Relaxed structures: Ti2Al7

In Ti2Al7, every Al atom was replaced by Ni or Ru. Each began in the structure of Ti2Al7, and the atoms and the lattice relaxed within its symmetry.

Ti2Al7 (Fmmm), relaxed in r2SCAN+rVV10:
{"group": "Fmmm", "cell": {"a": 5.032, "b": 8.972, "c": 12.611}, "sites": [["Al", "4a", 0, 0, 0], ["Al", "8e", 0.25, 0.25, 0], ["Al", "16m", 0, 0.1519, 0.1795], ["Ti", "8i", 0, 0, 0.379]]}

Ti2Ni7 (Fmmm), unstable to distortion according to a learned potential, relaxed in r2SCAN:
{"group": "Fmmm", "cell": {"a": 4.432, "b": 8.111, "c": 11.617}, "sites": [["Ni", "4a", 0, 0, 0], ["Ni", "8e", 0.25, 0.25, 0], ["Ni", "16m", 0, 0.1563, 0.1755], ["Ti", "8i", 0, 0, 0.3636]]}

Ti2Ni7 (Fmmm), unstable to distortion according to a learned potential, relaxed in r2SCAN+rVV10:
{"group": "Fmmm", "cell": {"a": 4.418, "b": 8.086, "c": 11.579}, "sites": [["Ni", "4a", 0, 0, 0], ["Ni", "8e", 0.25, 0.25, 0], ["Ni", "16m", 0, 0.1564, 0.1756], ["Ti", "8i", 0, 0, 0.364]]}

Ti2Ru7 (Fmmm), unstable to distortion according to a learned potential, relaxed in r2SCAN+rVV10:
{"group": "Fmmm", "cell": {"a": 4.639, "b": 9.01, "c": 12.433}, "sites": [["Ru", "4a", 0, 0, 0], ["Ru", "8e", 0.25, 0.25, 0], ["Ru", "16m", 0, 0.1499, 0.1825], ["Ti", "8i", 0, 0, 0.3726]]}

Ti2Ru7 (Fmmm), held on the lattice of Ti2Al7, relaxed in r2SCAN:
{"group": "Fmmm", "cell": {"a": 5.041, "b": 8.984, "c": 12.628}, "sites": [["Ru", "4a", 0, 0, 0], ["Ru", "8e", 0.25, 0.25, 0], ["Ru", "16m", 0, 0.1528, 0.1803], ["Ti", "8i", 0, 0, 0.3737]]}

Ti2Ru7 (Fmmm), held on the lattice of Ti2Al7, relaxed in PBEsol:
{"group": "Fmmm", "cell": {"a": 5.033, "b": 9.002, "c": 12.591}, "sites": [["Ru", "4a", 0, 0, 0], ["Ru", "8e", 0.25, 0.25, 0], ["Ru", "16m", 0, 0.1523, 0.18], ["Ti", "8i", 0, 0, 0.3747]]}

Ti2Ru7 (Fmmm), held on the lattice of Ti2Al7, relaxed in r2SCAN+rVV10:
{"group": "Fmmm", "cell": {"a": 5.032, "b": 8.971, "c": 12.611}, "sites": [["Ru", "4a", 0, 0, 0], ["Ru", "8e", 0.25, 0.25, 0], ["Ru", "16m", 0, 0.1528, 0.1803], ["Ti", "8i", 0, 0, 0.374]]}
